Relaxed crystal structures

Zn2SbN3 (Cmc21), relaxed in r2SCAN:
{"group": "Cmc2_1", "cell": {"a": 9.982, "b": 5.75, "c": 5.396}, "sites": [["Zn", "8b", 0.1723, 0.1626, 0], ["Sb", "4a", 0, 0.3216, 0.4893], ["N", "4a", 0, 0.3428, 0.8667], ["N", "8b", 0.1645, 0.1678, 0.3754]]}

Zn2GaO2N (Cmc21), relaxed in r2SCAN:
{"group": "Cmc2_1", "cell": {"a": 3.204, "b": 16.759, "c": 5.209}, "sites": [["Zn", "4a", 0, 0.1153, 0], ["Zn", "4a", 0, 0.4439, 0.011], ["Ga", "4a", 0, 0.7747, 0.0002], ["O", "4a", 0, 0.1152, 0.3897], ["O", "4a", 0, 0.446, 0.3911], ["N", "4a", 0, 0.7737, 0.3688]]}

LuZn3N3 (P63/mmc), relaxed in r2SCAN:
{"group": "P6_3/mmc", "cell": {"a": 3.362, "c": 17.112}, "sites": [["Lu", "2a", 0, 0, 0], ["Zn", "2c", "1/3", "2/3", 0.25], ["Zn", "4f", "1/3", "2/3", 0.6317], ["N", "2d", "1/3", "2/3", 0.75], ["N", "4f", "1/3", "2/3", 0.0778]]}

Zn2AlO2N (Cmc21), relaxed in r2SCAN:
{"group": "Cmc2_1", "cell": {"a": 9.463, "b": 5.531, "c": 5.169}, "sites": [["Zn", "8b", 0.1594, 0.1751, 0], ["Al", "4a", 0, 0.3406, 0.4963], ["O", "8b", 0.1551, 0.1761, 0.6045], ["N", "4a", 0, 0.3548, 0.1405]]}

Zn2AlO2N (Cmc21), relaxed in r2SCAN:
{"group": "Cmc2_1", "cell": {"a": 3.16, "b": 16.667, "c": 5.122}, "sites": [["Zn", "4a", 0, 0.1192, 0], ["Zn", "4a", 0, 0.4434, 0.0136], ["Al", "4a", 0, 0.7756, -0.0022], ["O", "4a", 0, 0.1192, 0.3987], ["O", "4a", 0, 0.4458, 0.3998], ["N", "4a", 0, 0.7698, 0.3643]]}
